Relaxed point defects in AlIn3As2Sb2 (P2221)

Each is one defect in a periodic cell, named by the atoms that it adds and removes. Nearby atoms may have rearranged, and its site needn't be the most stable one. Unless it was free, the lattice is the bulk crystal's, which may come from another functional.

One As vacancy (Al8As15In24Sb16, charge -3), relaxed in r2SCAN+rVV10:
63
Lattice="12.4152 0 0 6.2076 0 -12.3649 6.2076 12.3915 0" pbc="T T T"
Al 12.521 0.023 -12.341
In 15.469 3.092 -12.323
Al 12.542 6.133 -12.33
In 15.411 9.309 -12.347
In 21.626 9.351 -12.336
Al 6.885 0.152 -12.192
In 8.448 2.719 -12.103
Sb 10.752 4.536 -11.044
As 13.93 1.477 -10.864
As 13.932 7.629 -10.881
As 20.123 7.707 -10.883
Sb 11.089 10.968 -10.949
Sb 17.314 4.578 -10.783
Sb 17.003 11.026 -10.779
In 8.577 0.32 -9.681
In 6.801 2.739 -9.419
In 15.621 0.131 -9.294
In 12.282 2.908 -9.307
In 15.558 6.231 -9.3
In 9.342 6.261 -9.324
In 12.42 9.127 -9.264
In 18.594 9.204 -9.3
As 10.718 1.337 -7.838
As 4.852 1.549 -7.758
Sb 13.869 4.64 -7.701
As 10.905 7.649 -7.686
As 17.123 7.672 -7.684
Sb 13.914 10.878 -7.669
Sb 20.131 10.933 -7.683
Sb 7.705 4.739 -7.63
Al 12.196 0.074 -6.254
Al 6.042 -0.001 -6.208
In 9.495 3.068 -6.241
In 15.708 3.063 -6.23
Al 12.258 6.188 -6.192
Al 18.453 6.206 -6.177
In 9.465 9.304 -6.194
In 15.687 9.32 -6.194
Sb 7.685 1.528 -4.676
Sb 13.894 1.52 -4.707
As 10.909 4.711 -4.707
As 17.123 4.72 -4.695
Sb 7.683 7.717 -4.702
Sb 13.911 7.719 -4.715
As 10.918 10.939 -4.695
As 17.131 10.958 -4.702
In 9.303 6.08 -3.099
In 15.509 6.084 -3.092
In 12.436 9.479 -3.089
In 18.639 9.494 -3.093
In 9.369 12.324 -3.055
In 6.162 3.231 -3.016
In 12.41 3.294 -3.05
In 15.56 12.343 -3.041
As 7.742 4.702 -1.456
As 13.959 4.726 -1.472
Sb 4.738 7.711 -1.487
Sb 10.938 7.703 -1.488
As 7.758 10.911 -1.509
As 13.917 10.955 -1.463
Sb 11.075 1.441 -1.368
Sb 4.594 1.619 -1.311
Al 12.592 6.185 -0.017

One As vacancy (Al8As15In24Sb16, charge +1), loosely relaxed in r2SCAN+rVV10:
63
Lattice="12.4152 0 0 6.2076 0 -12.3649 6.2076 12.3915 0" pbc="T T T"
Al 12.526 0.013 -12.354
Al 12.562 6.178 -12.359
Al 18.794 6.167 -12.363
In 15.4 3.099 -12.302
In 15.376 9.271 -12.322
In 8.983 2.923 -11.982
As 13.886 1.485 -10.875
As 13.965 7.59 -10.862
As 20.073 7.689 -10.85
Sb 10.935 10.832 -10.855
Sb 17.305 4.545 -10.824
Sb 10.883 4.696 -10.841
Sb 16.99 11.032 -10.828
In 6.691 2.734 -9.46
In 9.122 0.48 -9.371
In 15.543 0.169 -9.301
In 15.614 6.227 -9.268
In 12.512 9.107 -9.255
In 18.567 9.213 -9.276
In 12.422 2.985 -9.238
In 9.306 6.363 -9.222
As 4.862 1.513 -7.823
As 10.862 1.547 -7.657
Sb 7.706 4.678 -7.662
As 10.942 7.714 -7.655
As 17.13 7.686 -7.674
Sb 20.121 10.929 -7.693
Sb 13.937 10.986 -7.732
Sb 13.932 4.707 -7.642
In 15.788 3.102 -6.274
Al 6.034 0.017 -6.219
Al 12.212 0.012 -6.234
Al 12.268 6.232 -6.164
Al 18.444 6.184 -6.198
In 9.458 9.328 -6.185
In 15.659 9.315 -6.216
In 9.455 3.152 -6.093
Sb 13.934 1.528 -4.815
Sb 7.624 1.537 -4.654
As 4.72 4.714 -4.678
As 10.944 4.772 -4.651
Sb 7.716 7.664 -4.746
Sb 13.926 7.711 -4.67
As 10.926 10.941 -4.706
As 17.104 10.941 -4.717
In 18.589 9.387 -3.19
In 12.522 3.293 -3.141
In 9.307 6.104 -3.054
In 12.419 9.468 -3.091
In 9.304 12.327 -3.146
In 15.467 12.271 -3.116
In 6.15 3.27 -2.981
In 15.518 6.026 -3.039
Sb 10.92 1.569 -1.577
As 7.76 10.818 -1.601
Sb 4.719 7.7 -1.481
Sb 10.948 7.712 -1.46
As 13.892 10.937 -1.459
Sb 4.58 1.526 -1.371
As 13.958 4.619 -1.369
As 7.733 4.716 -1.44
Al 18.444 12.011 -0.434
In 15.326 9.266 -0.002

One As vacancy (Al8As15In24Sb16, charge -1), relaxed in r2SCAN+rVV10:
63
Lattice="12.4152 0 0 6.2076 0 -12.3649 6.2076 12.3915 0" pbc="T T T"
Al 12.521 0.023 -12.335
In 8.554 2.434 -12.323
In 15.443 3.102 -12.309
Al 12.476 6.083 -12.326
Al 18.838 6.165 -12.331
In 15.342 9.315 -12.315
In 21.668 9.375 -12.349
Sb 10.642 4.45 -11.038
Sb 11.16 11.051 -10.981
As 13.919 1.478 -10.865
As 13.935 7.548 -10.878
As 20.124 7.768 -10.87
Sb 17.395 4.469 -10.774
Sb 16.907 11.121 -10.778
In 15.602 0.12 -9.321
In 12.334 2.976 -9.326
In 15.632 6.189 -9.293
In 9.318 6.274 -9.326
In 12.481 9.149 -9.315
In 18.538 9.256 -9.302
In 8.948 0.57 -9.23
In 6.71 2.595 -9.222
As 4.773 1.478 -7.696
Sb 13.89 4.674 -7.701
As 10.927 7.681 -7.744
As 17.132 7.682 -7.688
Sb 13.927 10.91 -7.673
Sb 20.129 10.929 -7.696
As 10.903 1.509 -7.639
Sb 7.698 4.728 -7.633
Al 12.259 0.033 -6.18
In 15.692 3.089 -6.215
Al 12.266 6.241 -6.22
Al 18.45 6.211 -6.174
In 9.454 9.272 -6.232
In 15.67 9.294 -6.193
Al 12.228 12.352 -6.187
In 9.482 3.159 -6.146
Sb 7.656 1.526 -4.718
Sb 13.922 1.526 -4.684
As 17.118 4.729 -4.692
As 10.911 4.818 -4.692
Sb 7.694 7.708 -4.704
Sb 13.921 7.694 -4.68
As 10.93 10.859 -4.709
As 17.113 10.933 -4.708
In 6.203 3.269 -3.057
In 12.414 3.349 -3.123
In 12.428 9.429 -3.053
In 18.618 9.465 -3.115
In 9.396 12.277 -3.12
In 15.462 12.28 -3.122
In 15.502 6.03 -3.044
In 9.302 6.132 -3.035
Sb 10.894 1.546 -1.59
As 7.757 10.905 -1.568
Sb 4.733 7.695 -1.483
Sb 4.677 1.551 -1.432
As 13.946 4.643 -1.421
As 7.73 4.71 -1.437
Sb 10.943 7.707 -1.396
As 13.9 10.938 -1.444
Al 0.387 0.254 -0.228

One As vacancy (Al8As15In24Sb16, charge -2, atomic moments summing to 0.5 μB), relaxed in r2SCAN+rVV10:
63
Lattice="12.4152 0 0 6.2076 0 -12.3649 6.2076 12.3915 0" pbc="T T T"
Al 18.821 6.17 -12.357
In 21.641 9.359 -12.351
Al 12.512 0.032 -12.339
In 15.446 3.102 -12.323
Al 12.504 6.106 -12.323
In 15.361 9.317 -12.334
In 8.425 2.514 -12.148
Sb 10.689 4.489 -11.05
Sb 11.116 11.01 -10.971
As 13.922 1.481 -10.866
As 13.933 7.589 -10.881
As 20.125 7.736 -10.877
Sb 17.348 4.524 -10.785
Sb 16.95 11.07 -10.781
In 6.789 2.655 -9.366
In 15.609 0.133 -9.311
In 8.89 0.476 -9.328
In 12.322 2.968 -9.321
In 15.599 6.215 -9.301
In 9.344 6.272 -9.33
In 12.457 9.146 -9.299
In 18.565 9.229 -9.305
As 4.836 1.519 -7.758
As 10.862 1.459 -7.688
Sb 7.704 4.727 -7.654
Sb 13.889 4.668 -7.697
As 10.924 7.674 -7.717
As 17.134 7.673 -7.687
Sb 13.924 10.884 -7.659
Sb 20.132 10.933 -7.694
Al 12.252 0.048 -6.191
In 9.479 3.134 -6.175
In 15.717 3.075 -6.236
Al 12.266 6.224 -6.206
Al 18.457 6.195 -6.184
In 9.458 9.288 -6.216
In 15.68 9.292 -6.19
Al 12.234 12.375 -6.208
Sb 7.654 1.53 -4.7
Sb 13.93 1.529 -4.691
As 17.123 4.721 -4.694
As 10.915 4.778 -4.695
Sb 7.693 7.701 -4.714
Sb 13.919 7.702 -4.685
As 10.922 10.902 -4.706
As 17.119 10.939 -4.708
In 12.425 3.333 -3.092
In 15.498 6.038 -3.06
In 9.305 6.111 -3.059
In 12.426 9.453 -3.073
In 18.623 9.459 -3.119
In 9.391 12.302 -3.08
In 15.49 12.301 -3.104
In 6.165 3.243 -3.023
As 7.748 10.894 -1.562
Sb 10.949 1.506 -1.524
Sb 4.731 7.696 -1.489
As 13.897 10.95 -1.454
As 7.728 4.709 -1.45
As 13.961 4.661 -1.42
Sb 10.94 7.711 -1.435
Sb 4.599 1.596 -1.338
Al 0.457 0.199 -0.102

One As vacancy (Al8As15In24Sb16, charge -4, atomic moments summing to 0.5 μB), relaxed in r2SCAN+rVV10:
63
Lattice="12.4152 0 0 6.2076 0 -12.3649 6.2076 12.3915 0" pbc="T T T"
Al 12.554 0.002 -12.354
In 15.44 3.108 -12.334
Al 12.562 6.171 -12.322
In 21.617 9.315 -12.326
In 15.421 9.363 -12.345
Al 6.796 0.257 -12.099
In 8.533 2.654 -12.028
Sb 10.811 4.55 -11.048
As 13.934 1.474 -10.866
As 20.141 7.643 -10.887
As 13.927 7.689 -10.884
Sb 11.036 10.964 -10.944
Sb 17.246 4.617 -10.789
Sb 17.084 10.995 -10.772
In 8.703 0.423 -9.763
In 6.645 2.609 -9.548
In 15.59 0.119 -9.273
In 12.307 2.91 -9.299
In 9.352 6.209 -9.313
In 15.537 6.283 -9.305
In 18.625 9.147 -9.308
In 12.408 9.166 -9.257
As 10.772 1.345 -7.803
As 4.793 1.537 -7.723
Sb 7.642 4.652 -7.72
Sb 13.88 4.658 -7.699
As 10.905 7.645 -7.688
As 17.125 7.671 -7.667
Sb 13.947 10.946 -7.731
Sb 20.119 10.904 -7.669
In 9.478 3.077 -6.271
Al 12.219 0.073 -6.225
In 15.684 3.068 -6.201
Al 12.258 6.191 -6.191
Al 18.478 6.174 -6.201
In 9.472 9.297 -6.187
In 15.668 9.35 -6.215
Al 12.245 12.384 -6.222
Sb 7.684 1.523 -4.702
Sb 13.892 1.522 -4.668
As 10.904 4.708 -4.716
As 17.123 4.728 -4.692
Sb 7.682 7.707 -4.707
Sb 13.919 7.721 -4.722
As 10.919 10.937 -4.688
As 17.138 10.95 -4.696
In 9.313 6.087 -3.101
In 15.496 6.077 -3.077
In 12.434 9.469 -3.091
In 18.674 9.51 -3.075
In 15.553 12.344 -3.061
In 6.175 3.23 -3.034
In 12.402 3.3 -3.031
In 9.364 12.318 -3.023
As 7.731 4.724 -1.468
Sb 4.747 7.716 -1.498
Sb 10.935 7.71 -1.478
As 13.937 10.932 -1.476
Sb 11.033 1.456 -1.379
As 13.982 4.683 -1.437
As 7.714 10.976 -1.445
Sb 4.64 1.607 -1.324
Al 12.582 6.154 -0.02

One Sb vacancy (Al8As16In24Sb15, charge +3), relaxed in r2SCAN+rVV10:
63
Lattice="12.4152 0 0 6.2076 0 -12.3649 6.2076 12.3915 0" pbc="T T T"
Al 18.776 12.351 -12.363
As 13.914 1.478 -10.934
Sb 17.16 4.678 -10.885
As 20.154 7.665 -10.938
Sb 17.16 10.851 -10.88
Sb 23.331 10.901 -10.888
As 7.682 1.4 -10.812
As 13.931 7.69 -10.843
In 9.333 0.029 -9.265
In 15.503 0.098 -9.273
In 6.162 2.907 -9.274
In 15.57 6.304 -9.3
In 18.64 9.113 -9.271
In 12.398 9.181 -9.287
In 12.665 2.645 -9.001
In 9.032 6.555 -8.998
As 4.672 1.465 -7.672
Sb 13.863 4.762 -7.698
As 10.938 7.696 -7.664
As 17.125 7.665 -7.679
Sb 20.098 10.878 -7.662
As 10.868 1.41 -7.616
Sb 7.678 4.591 -7.624
Sb 13.887 10.874 -7.643
Al 6.025 0.011 -6.187
In 15.624 3.089 -6.212
Al 12.214 6.2 -6.15
Al 18.456 6.204 -6.196
In 9.461 9.332 -6.151
In 15.671 9.279 -6.186
In 9.492 3.08 -6.112
Al 18.448 12.342 -6.138
As 17.093 4.725 -4.756
Sb 7.678 1.499 -4.695
Sb 13.884 1.506 -4.699
As 10.918 4.726 -4.67
Sb 7.69 7.703 -4.711
Sb 13.885 7.71 -4.709
As 10.926 10.941 -4.677
As 17.09 10.899 -4.678
In 6.19 3.304 -3.164
In 15.534 6.084 -3.157
In 12.421 3.263 -3.085
In 9.326 6.112 -3.104
In 12.419 9.466 -3.093
In 18.653 9.486 -3.115
In 9.314 12.301 -3.092
In 15.516 12.289 -3.09
Sb 4.785 1.545 -1.485
Sb 10.933 1.51 -1.487
As 7.723 4.696 -1.516
As 13.947 4.77 -1.495
Sb 4.694 7.719 -1.522
Sb 10.946 7.706 -1.484
As 7.721 10.931 -1.487
As 13.917 10.927 -1.497
Al 6.684 6.523 -0.313
In 2.677 2.815 -0.238
In 9.197 3.116 -0.003
Al 12.566 6.183 0.001
In 9.179 9.31 -0.021
In 15.389 9.342 -0.016
Al 6.356 12.372 -0.011

One Sb vacancy (Al8As16In24Sb15, charge -3), loosely relaxed in r2SCAN+rVV10:
63
Lattice="12.4152 0 0 6.2076 0 -12.3649 6.2076 12.3915 0" pbc="T T T"
Al 12.551 0.091 -12.333
In 15.293 3.139 -12.291
In 21.459 9.247 -12.341
In 15.398 9.356 -12.337
Al 12.523 12.38 -12.325
Al 12.374 6.358 -12.137
In 9.216 3.391 -12.014
As 7.698 1.443 -10.887
Sb 17.171 4.682 -10.884
Sb 23.271 10.862 -10.859
As 13.766 1.608 -10.772
As 20.358 7.401 -10.819
As 13.943 7.767 -10.827
Sb 17.214 10.867 -10.824
In 10.42 5.409 -10.335
In 15.437 0.16 -9.278
In 12.026 3.198 -9.318
In 15.501 6.277 -9.265
In 18.786 8.987 -9.347
In 9.299 0.101 -9.246
In 6.27 2.938 -9.212
In 12.331 9.088 -9.178
Sb 7.967 4.824 -8.009
As 10.781 7.389 -7.897
As 4.697 1.465 -7.659
Sb 13.883 4.642 -7.655
As 17.16 7.648 -7.702
As 10.89 1.457 -7.611
Sb 20.117 10.836 -7.649
Sb 13.867 10.872 -7.627
Al 18.602 6.126 -6.338
In 9.564 9.165 -6.29
In 9.349 3.142 -6.242
In 15.684 3.114 -6.165
Al 12.205 6.218 -6.234
In 15.684 9.26 -6.195
Al 18.447 12.377 -6.18
Al 6.017 0.008 -6.131
Sb 13.875 1.522 -4.687
As 4.792 4.743 -4.742
As 10.828 4.737 -4.693
Sb 7.7 7.698 -4.735
Sb 13.876 7.701 -4.705
As 10.854 10.913 -4.694
As 17.098 10.925 -4.69
Sb 7.635 1.561 -4.644
In 12.362 3.301 -3.101
In 15.53 6.071 -3.119
In 12.399 9.487 -3.089
In 18.637 9.469 -3.122
In 15.501 12.307 -3.082
In 6.168 3.308 -2.976
In 9.228 6.084 -3.021
In 9.316 12.357 -3.027
As 13.918 4.693 -1.517
Sb 10.917 7.716 -1.468
Sb 4.689 7.768 -1.516
As 7.69 10.942 -1.473
As 13.876 10.973 -1.46
Sb 10.881 1.546 -1.447
Sb 4.618 1.641 -1.325
As 7.562 4.829 -1.297
Al 12.637 6.223 -0.019

One Sb vacancy (Al8As16In24Sb15, charge +1), relaxed in r2SCAN+rVV10:
63
Lattice="12.4152 0 0 6.2076 0 -12.3649 6.2076 12.3915 0" pbc="T T T"
In 15.368 3.089 -12.329
In 9.616 3.183 -11.816
As 7.787 1.47 -10.853
As 13.781 1.555 -10.895
Sb 17.165 4.677 -10.869
As 13.928 7.696 -10.865
As 20.176 7.665 -10.929
Sb 17.169 10.913 -10.874
Sb 23.334 10.991 -10.87
In 11.884 3.086 -9.708
In 15.393 0.178 -9.291
In 6.196 2.855 -9.286
In 15.489 6.243 -9.268
In 18.615 9.104 -9.291
In 12.352 9.167 -9.305
In 9.271 0.047 -9.195
In 9.059 6.438 -9.045
Sb 13.659 4.602 -7.923
As 4.651 1.448 -7.684
As 10.924 1.5 -7.732
As 10.923 7.648 -7.671
As 17.105 7.63 -7.697
Sb 20.087 10.864 -7.676
Sb 7.685 4.548 -7.58
Sb 13.866 10.808 -7.617
In 15.518 3.099 -6.323
Al 12.237 0.022 -6.221
Al 12.264 6.125 -6.212
Al 18.434 6.18 -6.193
In 15.682 9.239 -6.154
In 9.457 9.313 -6.174
Al 12.215 12.377 -6.186
In 9.553 3.023 -6.093
As 17.021 4.699 -4.79
Sb 7.663 1.488 -4.691
Sb 13.874 1.515 -4.698
Sb 13.899 7.635 -4.699
Sb 7.693 7.683 -4.717
As 10.901 10.929 -4.664
As 17.109 10.939 -4.729
As 11.011 4.676 -4.618
In 6.116 3.255 -3.156
In 15.487 5.998 -3.065
In 9.356 6.077 -3.122
In 12.421 9.426 -3.118
In 18.664 9.514 -3.147
In 9.307 12.335 -3.062
In 15.523 12.281 -3.092
In 12.564 3.266 -2.927
Sb 4.711 7.729 -1.566
Sb 10.935 1.509 -1.465
As 7.718 4.674 -1.548
Sb 10.977 7.661 -1.472
As 7.731 10.918 -1.481
As 13.935 10.882 -1.509
Sb 4.709 1.571 -1.422
As 14.174 4.617 -1.228
Al 6.694 6.518 -0.344
Al 6.399 0.006 -0.071
Al 0.222 0.041 -0.001
Al 12.647 6.131 -0.005
In 9.23 9.314 -0.006
In 15.446 9.346 0

One Sb vacancy (Al8As16In24Sb15, charge -1), relaxed in r2SCAN+rVV10:
63
Lattice="12.4152 0 0 6.2076 0 -12.3649 6.2076 12.3915 0" pbc="T T T"
Al 6.359 0.002 -12.331
In 15.296 3.138 -12.343
Al 18.878 6.165 -12.346
In 15.403 9.308 -12.344
Al 12.317 6.362 -12.085
In 9.559 3.09 -11.832
As 13.812 1.52 -10.883
Sb 17.155 4.673 -10.874
As 20.26 7.578 -10.866
Sb 17.19 10.874 -10.855
Sb 23.311 10.871 -10.866
As 7.721 1.427 -10.824
As 13.913 7.753 -10.811
In 10.055 6.144 -10.014
In 11.854 2.992 -9.719
In 15.465 0.153 -9.294
In 15.467 6.259 -9.267
In 18.699 9.053 -9.294
In 9.289 0.045 -9.198
In 6.282 2.963 -9.21
In 12.389 9.16 -9.157
Sb 7.99 4.833 -7.965
Sb 13.629 4.597 -7.907
As 4.686 1.491 -7.682
As 10.892 1.5 -7.679
As 10.848 7.552 -7.746
As 17.121 7.633 -7.702
Sb 20.099 10.88 -7.664
Sb 13.882 10.876 -7.549
In 15.527 3.121 -6.316
Al 18.575 6.15 -6.334
Al 12.234 0.022 -6.203
In 9.446 3.165 -6.211
Al 12.2 6.154 -6.206
In 9.46 9.239 -6.225
Al 6.001 0.045 -6.13
In 15.687 9.23 -6.141
As 17.115 4.717 -4.85
Sb 13.868 1.535 -4.689
Sb 7.665 1.591 -4.685
Sb 13.892 7.619 -4.695
Sb 7.685 7.667 -4.704
As 10.876 10.905 -4.697
As 17.119 10.93 -4.707
As 10.912 4.71 -4.573
In 6.144 3.324 -3.067
In 15.556 6.016 -3.084
In 12.396 9.42 -3.123
In 18.651 9.479 -3.11
In 9.287 12.303 -3.081
In 15.524 12.331 -3.125
In 9.222 6.068 -2.975
In 12.518 3.292 -2.94
As 13.905 10.934 -1.552
Sb 4.699 7.744 -1.518
As 7.711 10.925 -1.467
Sb 4.691 1.545 -1.45
Sb 10.906 1.535 -1.441
Sb 10.955 7.666 -1.446
As 14.175 4.625 -1.255
As 7.486 4.813 -1.289
Al 6.379 0.005 -0.057
In 15.311 9.311 -0.042

One Sb vacancy (Al8As16In24Sb15, charge +2, atomic moments summing to 0.4 μB), relaxed in r2SCAN+rVV10:
63
Lattice="12.4152 0 0 6.2076 0 -12.3649 6.2076 12.3915 0" pbc="T T T"
In 21.566 9.328 -12.353
In 15.397 3.141 -12.341
As 13.881 1.51 -10.92
Sb 17.202 4.68 -10.882
As 20.191 7.624 -10.891
Sb 17.187 10.841 -10.86
Sb 23.341 10.905 -10.884
As 7.687 1.435 -10.787
As 13.912 7.71 -10.841
In 9.382 6.076 -9.445
In 9.319 0.021 -9.262
In 15.48 0.109 -9.289
In 15.565 6.301 -9.331
In 18.686 9.069 -9.256
In 6.18 2.911 -9.199
In 12.346 9.139 -9.233
In 12.572 2.718 -9.033
As 4.649 1.45 -7.661
Sb 7.726 4.654 -7.669
Sb 13.87 4.765 -7.705
As 10.849 7.573 -7.747
As 17.109 7.664 -7.687
Sb 20.096 10.882 -7.662
As 10.841 1.422 -7.608
Sb 13.87 10.863 -7.639
In 15.61 3.086 -6.208
Al 12.201 6.217 -6.186
Al 18.47 6.21 -6.228
In 9.455 9.264 -6.217
In 15.662 9.276 -6.18
Al 12.213 12.385 -6.174
In 9.445 3.097 -6.109
Al 18.446 12.36 -6.147
As 17.108 4.726 -4.773
Sb 7.651 1.497 -4.677
Sb 13.868 1.517 -4.682
As 10.939 4.714 -4.67
Sb 7.678 7.707 -4.713
Sb 13.866 7.708 -4.707
As 10.891 10.91 -4.693
As 17.092 10.908 -4.683
In 15.542 6.088 -3.167
In 6.172 3.301 -3.132
In 9.329 6.107 -3.123
In 12.407 9.477 -3.087
In 18.658 9.502 -3.108
In 9.312 12.318 -3.085
In 15.514 12.294 -3.086
In 12.44 3.276 -3.035
Sb 10.919 1.522 -1.47
As 7.721 4.713 -1.511
As 13.973 4.795 -1.47
Sb 4.685 7.739 -1.526
Sb 10.922 7.715 -1.486
As 13.911 10.937 -1.487
As 7.722 10.951 -1.476
Sb 4.736 1.586 -1.437
Al 6.65 6.521 -0.292
Al 0.163 0.019 -0.001
In 2.799 3.018 -0.009
Al 12.587 6.237 -0.008
In 9.177 9.328 -0.003
Al 12.553 12.382 -0.008

One Sb vacancy (Al8As16In24Sb15, charge -2, atomic moments summing to 0.5 μB), relaxed in r2SCAN+rVV10:
63
Lattice="12.4152 0 0 6.2076 0 -12.3649 6.2076 12.3915 0" pbc="T T T"
In 15.308 3.116 -12.324
In 15.398 9.323 -12.334
Al 12.56 12.389 -12.327
Al 12.349 6.332 -12.059
In 9.45 3.316 -11.793
As 7.729 1.437 -10.859
Sb 17.163 4.67 -10.881
As 20.255 7.539 -10.882
Sb 10.899 10.847 -10.87
As 13.833 1.516 -10.839
As 13.942 7.745 -10.802
Sb 17.197 10.874 -10.843
In 10.063 5.959 -10.167
In 11.935 3.101 -9.662
In 15.483 0.129 -9.288
In 18.722 9.04 -9.305
In 9.303 0.083 -9.213
In 6.281 2.936 -9.226
In 15.491 6.25 -9.248
In 12.377 9.119 -9.162
Sb 7.977 4.813 -7.982
Sb 13.718 4.6 -7.811
As 10.808 7.484 -7.818
As 4.698 1.476 -7.672
As 10.923 1.502 -7.677
As 17.143 7.635 -7.695
Sb 20.111 10.861 -7.653
Sb 13.882 10.879 -7.588
In 15.59 3.117 -6.262
Al 18.592 6.138 -6.331
Al 12.235 0.013 -6.197
In 9.421 3.14 -6.234
Al 12.195 6.176 -6.224
In 9.497 9.208 -6.239
In 15.687 9.245 -6.166
Al 6.014 0.027 -6.13
As 17.155 4.72 -4.807
Sb 13.877 1.525 -4.687
Sb 7.654 1.579 -4.667
Sb 7.687 7.674 -4.707
Sb 13.884 7.653 -4.71
As 10.862 10.92 -4.689
As 17.114 10.924 -4.698
As 10.864 4.723 -4.628
In 15.536 6.034 -3.105
In 12.392 9.444 -3.119
In 18.641 9.467 -3.102
In 15.516 12.319 -3.11
In 6.141 3.303 -3.017
In 12.453 3.307 -3.021
In 9.208 6.061 -2.983
In 9.307 12.344 -3.03
Sb 10.911 1.533 -1.455
Sb 4.706 7.718 -1.502
Sb 10.925 7.689 -1.467
As 7.704 10.926 -1.466
As 13.889 10.948 -1.526
As 14.068 4.641 -1.371
Sb 4.641 1.618 -1.341
As 7.509 4.8 -1.272
Al 6.371 0.042 -0.023
Al 12.639 6.179 -0.028
In 15.297 9.29 -0.038

One Sb vacancy (Al8As16In24Sb15, charge -4, atomic moments summing to 0.5 μB), loosely relaxed in r2SCAN+rVV10:
63
Lattice="12.4152 0 0 6.2076 0 -12.3649 6.2076 12.3915 0" pbc="T T T"
Al 12.571 0.078 -12.342
In 15.311 3.124 -12.316
In 21.468 9.224 -12.327
In 15.391 9.352 -12.335
Al 12.536 12.385 -12.317
Al 12.403 6.203 -12.111
In 9.26 3.428 -11.966
As 7.691 1.473 -10.88
Sb 17.148 4.688 -10.877
As 13.942 7.729 -10.852
Sb 23.293 10.846 -10.859
As 13.833 1.551 -10.793
As 20.298 7.44 -10.785
Sb 17.184 10.901 -10.829
In 10.392 5.469 -10.29
In 12.039 3.196 -9.488
In 15.465 0.123 -9.261
In 18.734 9.027 -9.344
In 9.29 0.136 -9.235
In 6.259 2.964 -9.199
In 15.493 6.287 -9.247
In 12.348 9.058 -9.197
Sb 7.916 4.872 -7.973
As 10.771 7.378 -7.92
Sb 13.858 4.616 -7.7
As 17.145 7.659 -7.68
As 4.697 1.467 -7.648
As 10.923 1.495 -7.649
Sb 20.118 10.828 -7.627
Sb 13.861 10.873 -7.638
In 9.363 3.162 -6.278
Al 18.555 6.112 -6.296
Al 12.219 6.214 -6.267
In 9.602 9.157 -6.283
In 15.659 3.119 -6.172
In 15.669 9.271 -6.185
Al 18.438 12.388 -6.188
Al 6.022 0.01 -6.127
Sb 13.874 1.516 -4.677
Sb 7.655 1.57 -4.665
As 4.739 4.74 -4.706
As 10.86 4.742 -4.725
Sb 7.69 7.706 -4.745
Sb 13.867 7.697 -4.706
As 10.848 10.937 -4.678
As 17.102 10.925 -4.684
In 12.377 3.317 -3.101
In 9.249 6.08 -3.069
In 15.504 6.082 -3.075
In 18.619 9.442 -3.097
In 12.397 9.493 -3.096
In 15.503 12.313 -3.085
In 6.166 3.293 -2.99
In 9.331 12.372 -3.004
Sb 10.906 1.541 -1.458
As 13.905 4.696 -1.473
Sb 4.717 7.719 -1.461
Sb 10.905 7.724 -1.485
As 7.687 10.944 -1.473
As 13.893 10.955 -1.466
As 7.613 4.806 -1.359
Sb 4.628 1.653 -1.3
Al 12.608 6.243 -0.001

One Al vacancy (Al7As16In24Sb16, charge -3), relaxed in r2SCAN+rVV10:
63
Lattice="12.4152 0 0 6.2076 0 -12.3649 6.2076 12.3915 0" pbc="T T T"
Al 18.786 6.175 -12.362
In 9.1 3.041 -12.27
In 21.628 9.366 -12.262
Sb 23.541 11.08 -11.161
As 7.571 1.337 -11.007
As 13.939 1.47 -10.887
Sb 10.936 4.685 -10.894
Sb 17.133 4.658 -10.884
As 13.913 7.702 -10.889
As 20.125 7.666 -10.879
Sb 17.111 10.894 -10.887
In 15.607 0.006 -9.385
In 12.297 9.226 -9.392
In 9.256 0.219 -9.337
In 6.293 2.872 -9.326
In 12.43 2.923 -9.283
In 9.314 6.3 -9.268
In 15.514 6.313 -9.313
In 18.609 9.14 -9.286
As 4.706 1.462 -7.698
As 10.915 1.474 -7.665
Sb 7.672 4.685 -7.67
Sb 13.909 4.691 -7.671
As 10.929 7.681 -7.689
As 17.102 7.674 -7.67
Sb 13.896 10.881 -7.721
Sb 20.119 10.9 -7.693
Al 12.262 0.009 -6.166
In 9.459 3.11 -6.175
In 15.663 3.063 -6.185
Al 12.251 6.2 -6.186
Al 18.444 6.198 -6.186
In 9.46 9.291 -6.193
In 15.661 9.336 -6.183
Al 12.263 12.39 -6.207
Sb 7.703 1.497 -4.678
Sb 13.892 1.521 -4.654
As 10.932 4.717 -4.681
As 17.106 4.724 -4.698
Sb 7.673 7.71 -4.704
Sb 13.906 7.707 -4.698
As 10.917 10.927 -4.704
As 17.123 10.936 -4.674
In 6.195 3.255 -3.082
In 9.314 6.096 -3.103
In 15.513 6.083 -3.06
In 12.424 9.473 -3.083
In 12.297 3.172 -2.975
In 18.707 9.521 -3.045
In 9.254 12.184 -3.038
In 15.606 12.389 -2.988
Sb 4.69 1.507 -1.482
As 7.709 4.732 -1.49
As 13.912 4.696 -1.479
Sb 4.715 7.737 -1.487
Sb 10.93 7.713 -1.473
As 13.939 10.927 -1.482
As 7.57 11.062 -1.367
Sb 11.124 1.315 -1.211
In 9.213 3.032 -0.108
In 9.097 9.365 -0.094
Al 6.368 0.005 -0.004
Al 6.372 6.224 -0.007
